Relaxed structures from a DFT study of the intrinsic stacking fault on (111) in a random zinc-blende GaAs0.25Sb0.75 alloy

They can include metastable forms and reference structures, such as a clean host or a free molecule. Learned potentials proposed many of the starting structures, and made any amorphous part.

The alloy (18 As, 72 Ga and 54 Sb atoms), relaxed in r2SCAN:
144
Lattice="12.7658 -7.3704 0 0 14.7407 0 2.1276 1.2284 20.8808" pbc="T T T"
Ga 4.346 -2.407 0.304
Ga 8.377 -2.395 0.313
Ga 6.376 1.118 0.314
Ga 12.774 -2.463 0.382
Ga 2.29 1.139 0.359
Ga 4.302 4.947 0.441
Ga 2.102 8.613 0.411
Ga 10.654 8.592 0.425
Ga 6.395 8.774 0.388
Ga 10.506 1.166 0.529
Ga 8.51 4.946 0.587
Ga 12.75 4.867 0.608
Sb 8.491 -2.413 2.965
Sb 12.743 -2.419 3.015
Sb 2.127 1.176 2.992
Sb 6.425 1.246 2.966
As 10.618 1.3 3.024
Sb 2.059 8.635 3.038
Sb 6.419 8.577 3.03
Sb 4.219 12.299 2.955
Sb 4.317 4.918 3.078
As 8.579 4.901 3.088
As 12.678 4.867 3.113
Sb 10.636 8.517 3.058
Ga 10.61 -1.056 3.821
Ga 8.598 2.521 3.812
Ga 12.76 -4.923 3.898
Ga 6.354 -1.209 3.903
Ga 4.261 2.413 3.914
Ga 12.641 2.505 3.929
Ga 2.139 6.158 3.906
Ga 4.253 9.828 3.864
Ga 8.542 9.854 3.906
Ga 1.982 13.421 3.856
Ga 10.621 6.025 3.997
Ga 6.545 6.068 3.988
Sb 6.383 -1.232 6.54
Sb 10.655 -1.168 6.474
Sb 8.561 2.536 6.485
As 12.695 2.505 6.468
As 6.478 6.129 6.514
As 10.595 6.088 6.546
Sb 2.148 6.181 6.536
Sb 4.227 9.802 6.501
Sb 8.53 9.766 6.547
Sb 2.051 13.472 6.512
Sb 12.763 -4.977 6.565
Sb 4.271 2.466 6.564
Ga 12.624 4.852 7.329
Ga 4.405 5.005 7.336
Ga 6.362 8.467 7.333
Ga 1.97 8.707 7.318
Ga 8.549 -2.467 7.409
Ga 12.761 -2.468 7.385
Ga 6.45 1.252 7.407
Ga 10.724 1.315 7.379
Ga 8.521 5.008 7.446
Ga 4.226 12.272 7.406
Ga 2.138 1.187 7.536
Ga 10.644 8.431 7.455
Sb 12.745 -2.517 10.029
As 2.08 1.18 10.044
Sb 10.635 1.274 10.047
Sb 4.308 4.891 9.986
As 8.524 4.943 9.987
Sb 12.706 4.977 9.997
Sb 6.424 8.539 9.986
As 10.651 8.517 9.975
Sb 2.107 8.635 9.98
Sb 4.23 12.331 10.047
Sb 8.572 -2.493 10.052
Sb 6.398 1.258 10.051
Ga 12.739 -5.073 10.787
Ga 4.12 2.382 10.808
Ga 2.141 6.133 10.84
Ga 10.504 6.189 10.823
Ga 8.636 9.721 10.829
Ga 6.424 -1.246 10.913
Ga 12.771 2.52 10.924
Ga 8.517 2.61 10.944
Ga 6.509 6.058 10.879
Ga 4.285 9.837 10.898
Ga 10.658 -1.204 11.015
Ga 2.087 13.599 10.967
Sb 12.744 -4.943 13.435
Sb 4.263 2.42 13.44
Sb 6.406 -1.21 13.539
As 10.612 -1.182 13.495
As 8.537 2.452 13.451
Sb 12.739 2.482 13.537
Sb 2.082 6.145 13.473
Sb 6.45 6.102 13.517
Sb 10.616 6.119 13.476
Sb 8.528 9.829 13.494
Sb 4.252 9.88 13.544
As 2.118 13.508 13.483
Ga 10.629 -3.554 14.304
Ga 4.152 -0.057 14.312
Ga 12.643 -0.034 14.328
Ga 8.599 0.087 14.299
Ga 6.497 3.571 14.317
Ga 10.519 3.627 14.336
Ga 2.13 3.662 14.324
Ga 12.845 7.29 14.299
Ga 4.252 7.361 14.332
Ga 2.1 11.175 14.431
Ga 8.55 7.39 14.505
Ga 6.417 11.072 14.497
Sb 10.573 -3.694 16.95
Sb 12.759 7.308 16.933
As 2.158 11.088 16.933
Sb 4.259 -0.061 16.951
Sb 8.526 -0.001 16.986
Sb 12.733 0.03 16.968
Sb 2.125 3.657 16.96
Sb 6.44 3.695 16.963
Sb 10.644 3.695 16.985
Sb 4.289 7.439 16.951
As 8.495 7.417 16.974
As 6.378 11.042 16.993
Ga 2.119 8.737 17.74
Ga 12.744 -2.467 17.831
Ga 12.887 4.839 17.829
Ga 4.273 4.944 17.795
Ga 8.546 5.081 17.819
Ga 10.557 8.52 17.764
Ga 6.485 8.676 17.757
Ga 4.25 12.157 17.765
Ga 8.388 -2.501 17.881
Ga 2.119 1.169 17.855
Ga 6.389 1.225 17.915
Ga 10.623 1.246 18.003
As 8.487 -2.395 20.381
Sb 12.712 -2.435 20.445
As 6.449 1.185 20.395
Sb 14.827 1.264 20.4
Sb 4.308 4.888 20.424
Sb 10.615 8.615 20.419
Sb 6.417 8.659 20.405
Sb 4.266 12.31 20.421
Sb 2.174 1.181 20.485
As 10.6 1.215 20.482
Sb 8.549 4.902 20.455
Sb 12.748 4.88 20.504

The alloy (18 As, 72 Ga and 54 Sb atoms), relaxed in r2SCAN:
144
Lattice="12.7658 -7.3704 0 0 14.7407 0 -2.1276 1.2284 20.8801" pbc="T T T"
Ga 4.344 -2.411 0.304
Ga 8.377 -2.399 0.322
Ga 6.371 1.119 0.302
Ga 10.64 -6.141 0.414
Ga 2.29 1.139 0.374
Ga 0.009 4.914 0.386
Ga 4.3 4.951 0.423
Ga 2.102 8.61 0.424
Ga 6.393 8.775 0.391
Ga 10.502 1.164 0.528
Ga 8.495 4.949 0.602
Ga -0.02 12.236 0.596
Sb 6.426 1.25 2.948
Sb 8.491 -2.423 2.978
Sb 2.135 1.178 3.01
As 10.618 1.296 3.022
Sb -0.016 4.959 3.019
Sb 10.62 8.525 3.043
Sb 6.418 8.578 3.037
Sb 4.223 12.288 2.956
Sb 4.321 4.932 3.057
As 8.563 4.907 3.107
Sb 2.067 8.628 3.054
As -0.083 12.235 3.093
Ga 10.608 -1.06 3.829
Ga 8.596 2.515 3.806
Ga 8.53 -4.896 3.943
Ga 6.351 -1.201 3.885
Ga -0.021 2.449 3.874
Ga 4.278 2.441 3.898
Ga 2.154 6.149 3.925
Ga 4.261 9.821 3.891
Ga -0.121 9.876 3.915
Ga 1.988 13.407 3.853
Ga 10.632 6.032 3.96
Ga 6.519 6.084 4.02
As -0.062 9.879 6.447
Sb 6.376 -1.22 6.518
Sb 10.651 -1.176 6.483
Sb -0.021 2.393 6.531
Sb 4.297 2.501 6.545
Sb 8.551 2.531 6.473
As 10.611 6.102 6.491
Sb 4.239 9.791 6.536
Sb 2.057 13.453 6.507
As 6.435 6.148 6.561
Sb 2.169 6.172 6.562
Sb 8.517 9.753 6.598
Ga 10.735 1.325 7.344
Ga 8.529 5.04 7.329
Ga 1.965 8.705 7.32
Ga -0.159 12.222 7.318
Ga 8.52 -2.459 7.406
Ga 2.159 1.209 7.397
Ga 6.436 1.25 7.421
Ga 0.007 4.892 7.37
Ga 4.245 12.269 7.411
Ga 4.392 4.99 7.485
Ga 10.65 8.414 7.47
Ga 6.356 8.47 7.473
Sb 8.499 -2.518 10.044
Sb 2.133 1.245 10.043
Sb 10.678 1.252 9.998
Sb 0.019 4.86 10.007
As 4.296 4.938 10.009
Sb 8.482 5.015 9.997
As 6.381 8.53 9.987
As 10.59 8.509 10.004
Sb 2.138 8.588 9.977
Sb -0.056 12.31 9.992
Sb 6.385 1.263 10.074
Sb 4.303 12.253 10.053
Ga -0.152 2.349 10.805
Ga 2.242 6.071 10.819
Ga 6.265 6.199 10.836
Ga 4.365 9.733 10.834
Ga 8.495 9.654 10.771
Ga 10.651 -1.242 10.874
Ga 8.545 2.528 10.872
Ga 2.136 13.479 10.889
Ga 6.4 -1.215 11.025
Ga 4.259 2.599 10.95
Ga 10.615 6.224 10.995
Ga 0.034 9.86 10.956
Sb 0.002 2.407 13.438
Sb 8.497 9.792 13.425
Sb 2.138 -1.217 13.523
As 6.355 -1.189 13.501
Sb 10.59 -1.224 13.497
As 4.277 2.447 13.453
Sb 8.494 2.486 13.5
Sb 2.193 6.108 13.476
Sb 6.37 6.12 13.484
As 10.639 6.138 13.502
Sb 4.27 9.83 13.497
Sb -0.002 9.892 13.584
Ga 10.643 -3.714 14.326
Ga 6.38 -3.563 14.303
Ga 8.383 -0.023 14.323
Ga 4.335 0.078 14.291
Ga 2.235 3.578 14.299
Ga 6.273 3.619 14.321
Ga 8.599 7.292 14.307
Ga 0.005 7.36 14.333
Ga -0.096 14.681 14.33
Ga 10.603 3.806 14.446
Ga 4.291 7.386 14.492
Ga 2.17 11.079 14.511
As 10.666 3.72 16.944
Sb 8.511 7.309 16.941
Sb 6.325 11.044 16.949
Sb 10.642 -3.715 16.961
Sb 4.271 -0.005 16.981
Sb 8.482 0.036 16.963
Sb 2.187 3.697 16.95
Sb 6.396 3.69 16.974
Sb 0.041 7.437 16.953
As 4.241 7.415 16.962
As 2.131 11.046 17.002
Sb 0.009 14.679 16.965
Ga 10.635 1.367 17.741
Ga 8.494 -2.462 17.825
Ga 8.627 4.84 17.837
Ga 0.022 4.942 17.797
Ga 4.295 5.079 17.805
Ga 6.301 8.516 17.759
Ga 2.235 8.678 17.754
Ga -0.002 12.154 17.771
Ga 2.137 1.227 17.913
Ga 10.634 8.542 17.866
Ga 4.141 12.24 17.885
Ga 6.368 1.243 18.001
As 4.231 -2.395 20.384
Sb 8.455 -2.427 20.44
As 2.188 1.184 20.394
Sb 10.571 1.267 20.401
Sb 0.048 4.885 20.426
Sb 4.29 4.902 20.442
Sb 6.349 8.611 20.415
Sb 2.159 8.665 20.401
Sb 0.007 12.305 20.423
As 6.339 1.212 20.481
Sb 8.478 4.882 20.511
Sb -2.087 15.928 20.495

The alloy (18 As, 72 Ga and 54 Sb atoms), relaxed in r2SCAN:
144
Lattice="12.7658 -7.3704 0 0 14.7407 0 0 -2.4568 20.879" pbc="T T T"
Ga 4.346 -2.408 0.316
Ga 8.374 -2.39 0.313
Ga 6.38 1.112 0.3
Ga 10.645 -6.16 0.425
Ga 2.296 1.131 0.375
Ga 0.006 4.916 0.373
Ga 4.301 4.945 0.436
Ga 2.098 8.609 0.413
Ga 6.386 8.769 0.383
Ga 10.502 1.164 0.542
Ga 8.506 4.936 0.597
Ga 12.748 4.862 0.599
Sb 6.435 1.243 2.947
Sb 4.221 -2.44 2.973
Sb 8.486 -2.396 2.965
Sb 12.745 -2.398 3
Sb 2.141 1.165 3.01
As 10.613 1.301 3.045
Sb 2.059 8.639 3.041
Sb 6.412 8.577 3.023
Sb 10.628 -6.234 3.055
Sb 4.323 4.925 3.071
As 8.579 4.892 3.103
As 12.678 4.861 3.1
Ga 12.758 -4.908 3.838
Ga 10.609 -1.058 3.842
Ga 8.585 2.512 3.841
Ga 8.532 -4.875 3.877
Ga 1.971 -1.344 3.879
Ga 6.352 -1.193 3.92
Ga 4.29 2.42 3.897
Ga 12.642 2.512 3.933
Ga 2.146 6.162 3.903
Ga 4.254 9.826 3.877
Ga 10.633 6.005 4.002
Ga 6.549 6.074 3.99
Sb 8.52 -4.96 6.51
Sb 12.755 -4.96 6.483
Sb 2.044 -1.301 6.54
Sb 10.655 -1.174 6.502
Sb 4.318 2.478 6.543
Sb 8.536 2.518 6.525
As 12.705 2.518 6.475
As 6.48 6.138 6.515
Sb 2.158 6.188 6.532
Sb 4.23 9.791 6.518
Sb 6.387 -1.217 6.563
As 10.613 6.057 6.552
Ga 10.641 -6.311 7.329
Ga 4.409 5.011 7.337
Ga 6.383 8.474 7.347
Ga 1.962 8.71 7.334
Ga 4.249 -2.48 7.419
Ga 8.535 -2.475 7.432
Ga 2.148 1.214 7.369
Ga 10.74 1.328 7.366
Ga 0.018 4.894 7.374
Ga 8.516 5.01 7.439
Ga 6.433 1.236 7.541
Ga 12.623 4.826 7.454
Sb 10.625 -6.23 9.991
Sb 2.157 1.178 10.006
As 6.413 1.242 10.044
Sb 10.621 1.323 10.019
As 12.678 4.849 9.998
Sb 0.018 4.915 10.018
Sb 4.335 4.898 9.989
As 8.517 4.898 9.967
Sb 6.424 8.545 10.01
Sb 2.063 8.671 10
Sb 4.245 -2.431 10.06
Sb 8.499 -2.43 10.084
Ga 1.954 -1.33 10.803
Ga 4.373 2.385 10.844
Ga 8.396 2.541 10.796
Ga 10.612 5.986 10.805
Ga 10.66 -1.166 10.89
Ga 0 2.417 10.863
Ga 6.519 6.063 10.883
Ga 2.175 6.178 10.886
Ga 4.277 9.797 10.882
Ga 8.525 -4.925 10.989
Ga 6.378 -1.094 10.972
Ga 12.731 2.565 11.01
Sb 2.12 -1.276 13.438
Sb 10.619 6.112 13.449
As 8.483 -4.883 13.478
Sb 12.709 -4.922 13.488
As 6.402 -1.241 13.466
Sb 10.616 -1.202 13.513
Sb 4.313 2.426 13.493
Sb 8.495 2.448 13.458
As 12.764 2.466 13.51
Sb 2.13 6.208 13.536
Sb 6.407 6.152 13.53
Sb 4.274 9.836 13.517
Ga 10.505 -3.717 14.316
Ga 6.469 -3.613 14.289
Ga 4.355 -0.108 14.302
Ga 8.396 -0.051 14.313
Ga 0.002 -0.029 14.344
Ga 10.718 3.61 14.315
Ga 2.117 3.683 14.318
Ga 8.511 7.503 14.325
Ga 2.038 10.999 14.326
Ga 12.739 0.122 14.427
Ga 6.42 3.699 14.497
Ga 4.289 7.393 14.508
Sb 10.634 3.627 16.946
Sb 2.159 3.758 16.941
As 0.032 7.409 16.93
Sb 6.4 -3.688 16.978
Sb 10.605 -3.652 16.958
Sb 0 -0.025 16.976
Sb 4.309 0.015 16.953
Sb 8.52 0.017 16.966
As 6.366 3.731 16.966
As 4.251 7.363 17
Sb 8.45 7.365 16.967
Sb 2.139 10.997 16.961
Ga 12.755 -2.312 17.732
Ga 4.355 4.992 17.749
Ga 10.618 -6.146 17.842
Ga 10.758 1.153 17.829
Ga 2.148 1.263 17.8
Ga 6.419 1.395 17.81
Ga 8.425 4.832 17.767
Ga 2.124 8.474 17.77
Ga 4.266 -2.457 17.911
Ga 12.763 4.855 17.864
Ga 6.261 8.559 17.888
Ga 8.498 -2.434 17.988
As 4.323 -2.505 20.392
Sb 12.693 -2.417 20.392
Sb 2.178 1.196 20.43
Sb 6.419 1.211 20.447
Sb 8.477 4.918 20.42
Sb 4.282 4.969 20.396
Sb 2.139 8.62 20.424
As 6.356 8.659 20.386
Sb 10.581 -6.124 20.455
As 8.474 -2.471 20.468
Sb 10.615 1.188 20.504
Sb 0.047 12.234 20.492

The alloy (18 As, 72 Ga and 54 Sb atoms), relaxed in r2SCAN:
144
Lattice="12.7658 -7.3704 0 0 14.7407 0 -2.1276 1.2284 20.88" pbc="T T T"
Ga 4.338 -2.408 0.309
Ga 8.378 -2.403 0.324
Ga 6.378 1.117 0.304
Ga 10.646 -6.146 0.423
Ga 2.3 1.139 0.379
Ga 0.008 4.909 0.382
Ga 4.31 4.953 0.44
Ga 2.104 8.605 0.41
Ga 6.395 8.763 0.39
Ga 10.501 1.163 0.538
Ga 8.509 4.947 0.604
Ga -0.015 12.239 0.612
Sb 8.483 -2.42 2.979
Sb 2.14 1.182 3.011
Sb 6.428 1.247 2.952
As 10.61 1.301 3.034
Sb -0.029 4.96 3.015
Sb 2.061 8.629 3.038
Sb 6.412 8.56 3.034
Sb 4.2 12.299 2.962
Sb 4.329 4.937 3.078
As 8.584 4.903 3.108
Sb 10.623 8.526 3.055
As -0.085 12.238 3.112
Ga 10.599 -1.053 3.83
Ga 8.588 2.519 3.824
Ga 8.518 -4.898 3.917
Ga 6.337 -1.207 3.884
Ga 4.285 2.438 3.899
Ga -0.009 2.452 3.872
Ga 2.14 6.152 3.904
Ga 4.256 9.823 3.86
Ga -0.12 9.873 3.913
Ga 1.968 13.425 3.879
Ga 10.64 6.036 3.986
Ga 6.556 6.06 4.023
As -0.057 9.868 6.427
Sb 6.362 -1.221 6.504
Sb 10.642 -1.161 6.468
Sb -0.008 2.396 6.513
Sb 4.302 2.49 6.531
Sb 8.544 2.535 6.485
As 6.491 6.115 6.547
As 10.625 6.096 6.516
Sb 2.152 6.179 6.519
Sb 4.239 9.795 6.481
Sb 8.503 9.753 6.547
Sb 2.04 13.472 6.526
Ga 10.639 -3.664 7.334
Ga 10.743 3.75 7.309
Ga 4.424 7.295 7.299
Ga 0.004 7.543 7.32
Ga 1.999 10.949 7.296
Ga 4.216 -0.001 7.411
Ga 8.489 0.051 7.377
Ga 2.122 3.683 7.385
Ga 8.563 7.218 7.44
Ga 6.361 11.05 7.402
Ga 6.418 3.797 7.47
Ga -0.153 14.65 7.464
Sb 10.636 -3.745 9.97
Sb 8.456 0.036 10.023
Sb 2.17 3.642 10.024
As 6.406 3.737 9.996
Sb 10.629 3.76 9.974
Sb 4.348 7.327 9.954
As 8.564 7.284 9.986
Sb -0.001 7.411 9.985
Sb 6.383 11.026 10.045
Sb 2.068 11.061 9.952
As -0.089 14.711 9.996
Sb 4.226 0.031 10.063
Ga 0.015 2.315 10.799
Ga 8.427 2.564 10.809
Ga 6.525 6.085 10.822
Ga 8.508 9.646 10.796
Ga 1.976 13.568 10.824
Ga 10.621 -1.242 10.855
Ga 4.402 2.539 10.941
Ga 2.158 6.143 10.853
Ga 10.636 6.23 10.931
Ga 4.209 9.807 10.872
Ga -0.042 9.865 10.946
Ga 6.355 -1.246 11.011
Sb 0.04 2.398 13.445
Sb 2.122 -1.208 13.49
As 6.347 -1.196 13.503
Sb 10.588 -1.234 13.494
As 4.321 2.434 13.462
Sb 8.479 2.486 13.467
Sb 2.172 6.119 13.508
Sb 6.418 6.097 13.487
As 10.646 6.142 13.473
Sb 8.504 9.79 13.454
Sb 4.237 9.853 13.529
Sb -0.02 9.889 13.588
Ga 10.665 -3.722 14.328
Ga 6.376 -3.562 14.313
Ga 8.378 -0.023 14.311
Ga 4.33 0.069 14.295
Ga 2.266 3.574 14.299
Ga 8.62 7.288 14.328
Ga -0.098 14.676 14.339
Ga 6.291 3.612 14.362
Ga 10.588 3.812 14.428
Ga -0.016 7.364 14.362
Ga 4.306 7.382 14.46
Ga 2.14 11.097 14.524
As 10.656 3.721 16.933
As 4.253 7.413 16.942
Sb 10.653 -3.713 16.965
Sb 4.263 -0.012 16.984
Sb 8.477 0.038 16.954
Sb 2.199 3.7 16.952
Sb 6.4 3.69 17.002
Sb 8.521 7.311 16.956
Sb 0.03 7.442 16.973
Sb 6.318 11.045 16.958
As 2.115 11.056 17.011
Sb 0.005 14.679 16.971
Ga 10.623 1.373 17.746
Ga 2.24 8.676 17.739
Ga 8.496 -2.462 17.818
Ga 8.633 4.842 17.849
Ga 0.032 4.942 17.805
Ga 4.299 5.086 17.815
Ga 6.305 8.515 17.759
Ga -0.017 12.156 17.776
Ga 2.137 1.229 17.914
Ga 10.64 8.547 17.879
Ga 4.133 12.239 17.898
Ga 6.366 1.235 18.003
As 4.229 -2.401 20.397
Sb 8.458 -2.434 20.436
As 2.195 1.184 20.394
Sb 10.566 1.265 20.404
Sb 0.06 4.885 20.436
Sb 6.358 8.607 20.416
Sb 2.166 8.657 20.39
Sb 0.005 12.304 20.427
As 6.344 1.205 20.483
Sb 4.299 4.903 20.452
Sb 8.491 4.879 20.52
Sb -2.076 15.927 20.506

The alloy (18 As, 72 Ga and 54 Sb atoms), relaxed in r2SCAN:
144
Lattice="12.7658 -7.3704 0 0 14.7407 0 0 -2.4568 20.8796" pbc="T T T"
Ga 4.337 -2.405 0.31
Ga 8.375 -2.396 0.322
Ga 6.378 1.118 0.304
Ga 10.647 -6.148 0.431
Ga 2.297 1.14 0.378
Ga 0.006 4.914 0.388
Ga 4.31 4.954 0.445
Ga 2.1 8.612 0.408
Ga 6.387 8.766 0.396
Ga 10.501 1.165 0.528
Ga 8.51 4.945 0.603
Ga 12.747 4.867 0.606
Sb 4.205 -2.448 2.962
Sb 8.487 -2.418 2.975
Sb 12.74 -2.409 3.016
Sb 2.14 1.175 3.015
Sb 6.429 1.241 2.954
As 10.616 1.295 3.028
Sb 2.066 8.63 3.036
Sb 6.411 8.56 3.038
Sb 10.628 -6.225 3.062
Sb 4.332 4.932 3.08
As 8.587 4.896 3.106
As 12.679 4.862 3.108
Ga 10.603 -1.057 3.837
Ga 8.593 2.512 3.817
Ga 8.523 -4.896 3.905
Ga 12.755 -4.914 3.869
Ga 1.97 -1.328 3.876
Ga 6.342 -1.214 3.885
Ga 4.285 2.434 3.903
Ga 12.649 2.5 3.908
Ga 2.144 6.154 3.902
Ga 4.256 9.823 3.875
Ga 10.638 6.026 4
Ga 6.56 6.06 4.015
As 12.712 2.497 6.423
Sb 8.505 -4.98 6.534
Sb 12.748 -4.958 6.507
Sb 2.043 -1.283 6.52
Sb 6.37 -1.229 6.503
Sb 10.643 -1.164 6.481
Sb 4.297 2.493 6.536
Sb 8.552 2.531 6.476
As 6.492 6.124 6.534
As 10.619 6.09 6.534
Sb 2.148 6.187 6.516
Sb 4.236 9.799 6.502
Ga 10.751 3.731 7.325
Ga 4.423 7.291 7.297
Ga 0.002 7.551 7.323
Ga 1.988 10.939 7.328
Ga 12.623 -7.448 7.426
Ga 6.373 -3.698 7.413
Ga 10.626 -3.666 7.365
Ga 4.221 -0.012 7.391
Ga 8.489 0.051 7.381
Ga 2.11 3.695 7.382
Ga 6.432 3.806 7.44
Ga 8.549 7.24 7.436
As 12.692 -7.379 9.937
Sb 10.626 -3.741 10.012
Sb 4.242 0.029 10.036
Sb 8.463 0.035 10.027
Sb 2.159 3.661 10.02
Sb 10.646 3.736 9.994
As 6.43 3.756 9.955
Sb 4.349 7.316 9.953
As 8.542 7.325 9.983
Sb 0.003 7.424 9.99
Sb 2.057 11.046 9.996
Sb 6.401 -3.719 10.06
Ga 1.977 -1.153 10.783
Ga 0.015 2.315 10.805
Ga 4.423 2.562 10.828
Ga 8.416 2.562 10.817
Ga 6.528 6.085 10.827
Ga 10.637 6.256 10.794
Ga 8.506 -5.074 10.924
Ga 10.636 -1.226 10.868
Ga 2.151 6.16 10.875
Ga 4.232 9.793 10.865
Ga 6.365 -1.252 11.013
Ga 12.725 2.466 11.057
As 8.477 -4.919 13.449
Sb 2.126 -1.253 13.436
Sb 12.723 -4.948 13.457
As 6.405 -1.285 13.507
Sb 10.614 -1.228 13.508
Sb 4.337 2.448 13.491
Sb 8.496 2.438 13.481
As 12.756 2.436 13.549
Sb 2.121 6.206 13.539
Sb 6.41 6.156 13.503
Sb 10.633 6.165 13.454
Sb 4.261 9.83 13.515
Ga 10.506 -3.753 14.29
Ga 6.471 -3.652 14.306
Ga 4.365 -0.102 14.303
Ga 8.401 -0.072 14.325
Ga 10.716 3.632 14.297
Ga 2.12 3.676 14.311
Ga 8.506 7.499 14.345
Ga 2.032 11.004 14.318
Ga 0.018 -0.022 14.389
Ga 12.729 0.097 14.455
Ga 6.43 3.714 14.509
Ga 4.287 7.385 14.502
Sb 10.604 -3.665 16.941
Sb 10.636 3.638 16.936
Sb 2.156 3.753 16.937
As 0.025 7.394 16.946
Sb 6.399 -3.708 16.991
Sb 0.01 -0.025 17.008
Sb 4.315 0.021 16.955
Sb 8.522 0.006 16.976
As 6.372 3.736 16.975
As 4.25 7.358 16.997
Sb 8.442 7.36 16.981
Sb 2.137 11.001 16.956
Ga 12.751 -2.328 17.738
Ga 4.353 4.989 17.747
Ga 10.615 -6.148 17.843
Ga 10.756 1.161 17.826
Ga 2.158 1.269 17.816
Ga 6.425 1.398 17.813
Ga 8.431 4.833 17.778
Ga 2.121 8.473 17.761
Ga 4.268 -2.455 17.907
Ga 12.764 4.853 17.876
Ga 6.255 8.548 17.907
Ga 8.5 -2.448 17.99
As 4.321 -2.498 20.39
Sb 12.694 -2.421 20.397
Sb 2.185 1.208 20.444
Sb 8.482 4.926 20.429
Sb 4.284 4.974 20.394
Sb 2.133 8.626 20.417
As 6.352 8.657 20.402
Sb 10.582 -6.117 20.455
As 8.472 -2.474 20.472
Sb 6.424 1.219 20.452
Sb 10.615 1.198 20.503
Sb 0.048 12.241 20.504

The alloy (18 As, 72 Ga and 54 Sb atoms), relaxed in r2SCAN:
144
Lattice="12.7658 -7.3704 0 0 14.7407 0 2.1276 1.2284 20.8806" pbc="T T T"
Ga 4.338 -2.408 0.314
Ga 8.372 -2.4 0.313
Ga 6.372 1.113 0.302
Ga 12.767 -2.461 0.388
Ga 2.294 1.142 0.382
Ga 4.304 4.951 0.447
Ga 2.096 8.611 0.404
Ga 10.646 8.588 0.419
Ga 6.389 8.765 0.397
Ga 10.503 1.163 0.534
Ga 8.511 4.948 0.611
Ga 12.745 4.865 0.599
Sb 6.429 1.244 2.948
Sb 8.484 -2.415 2.967
Sb 12.742 -2.409 3.021
Sb 2.144 1.187 3.018
As 10.621 1.3 3.031
Sb 10.631 8.517 3.049
Sb 2.062 8.634 3.031
Sb 6.419 8.564 3.042
Sb 4.214 12.299 2.968
Sb 4.33 4.935 3.082
As 8.592 4.904 3.114
As 12.681 4.863 3.101
Ga 10.599 -1.056 3.823
Ga 8.592 2.514 3.807
Ga 12.751 -4.918 3.875
Ga 6.349 -1.203 3.901
Ga 4.294 2.437 3.911
Ga 12.652 2.504 3.924
Ga 2.145 6.161 3.906
Ga 4.254 9.82 3.861
Ga 8.535 9.85 3.903
Ga 1.968 13.42 3.857
Ga 10.65 6.033 3.998
Ga 6.556 6.06 4.02
As 12.712 2.498 6.445
Sb 12.739 -4.97 6.518
Sb 6.372 -1.214 6.524
Sb 10.636 -1.167 6.463
Sb 4.307 2.489 6.545
Sb 8.547 2.525 6.464
As 6.488 6.113 6.542
As 10.634 6.093 6.531
Sb 2.15 6.191 6.521
Sb 4.227 9.789 6.483
Sb 8.519 9.762 6.529
Sb 2.033 13.465 6.499
Ga 12.753 0.163 7.321
Ga 10.729 3.735 7.312
Ga 4.426 7.294 7.322
Ga 2.001 10.961 7.317
Ga 10.633 -3.651 7.38
Ga 4.194 -0.018 7.397
Ga 8.51 0.06 7.402
Ga 2.108 3.688 7.352
Ga 8.557 7.229 7.405
Ga 6.365 11.034 7.362
Ga 6.447 3.795 7.469
Ga 12.635 7.283 7.469
As 8.553 7.308 9.934
Sb 10.633 -3.727 10.031
Sb 4.21 0.016 10.043
Sb 12.741 0.023 9.986
Sb 2.156 3.644 9.979
As 6.458 3.736 9.995
Sb 10.616 3.746 9.976
Sb 4.356 7.326 9.985
As 12.711 7.343 10.002
Sb 6.396 11.004 9.993
Sb 2.085 11.077 9.983
Sb 8.489 0.04 10.057
Ga 12.786 -5.054 10.815
Ga 4.415 2.554 10.798
Ga 2.142 6.134 10.828
Ga 6.559 6.086 10.821
Ga 10.625 6.256 10.809
Ga 8.499 9.644 10.82
Ga 6.363 -1.27 10.899
Ga 8.442 2.543 10.933
Ga 12.731 2.484 10.908
Ga 4.237 9.825 10.885
Ga 1.986 13.566 10.947
Ga 10.624 -1.234 10.999
Sb 4.32 2.446 13.445
Sb 12.766 -4.94 13.467
Sb 6.399 -1.223 13.539
As 10.602 -1.194 13.497
As 8.521 2.434 13.459
Sb 12.724 2.469 13.534
Sb 2.077 6.149 13.474
Sb 6.459 6.106 13.49
Sb 10.635 6.132 13.477
Sb 8.502 9.816 13.496
Sb 4.232 9.885 13.546
As 2.1 13.499 13.481
Ga 10.622 -3.567 14.3
Ga 4.149 -0.051 14.286
Ga 12.632 -0.043 14.334
Ga 8.59 0.075 14.313
Ga 10.509 3.627 14.32
Ga 2.161 3.668 14.326
Ga 12.853 7.293 14.331
Ga 4.256 7.361 14.325
Ga 6.52 3.589 14.358
Ga 2.081 11.171 14.441
Ga 8.551 7.384 14.504
Ga 6.402 11.064 14.509
Sb 10.566 -3.697 16.949
Sb 4.255 -0.055 16.934
Sb 4.292 7.438 16.947
As 2.151 11.088 16.939
Sb 8.523 -0.007 16.996
Sb 12.732 0.027 16.97
Sb 2.142 3.661 16.964
Sb 6.454 3.71 16.994
Sb 10.642 3.697 16.976
Sb 12.767 7.313 16.958
As 8.498 7.415 16.973
As 6.372 11.043 17.001
Ga 2.119 8.735 17.738
Ga 12.745 -2.473 17.824
Ga 12.88 4.837 17.835
Ga 4.278 4.951 17.813
Ga 8.559 5.088 17.838
Ga 10.554 8.519 17.768
Ga 6.485 8.675 17.755
Ga 4.245 12.164 17.761
Ga 8.383 -2.505 17.892
Ga 2.129 1.176 17.868
Ga 6.383 1.225 17.912
Ga 10.622 1.246 18
As 8.477 -2.402 20.392
Sb 12.706 -2.439 20.441
As 6.44 1.181 20.394
Sb 14.82 1.26 20.397
Sb 4.306 4.89 20.442
Sb 10.606 8.608 20.422
Sb 6.412 8.657 20.402
Sb 4.26 12.31 20.417
Sb 2.177 1.185 20.498
As 10.596 1.211 20.479
Sb 8.552 4.904 20.47
Sb 12.737 4.876 20.509
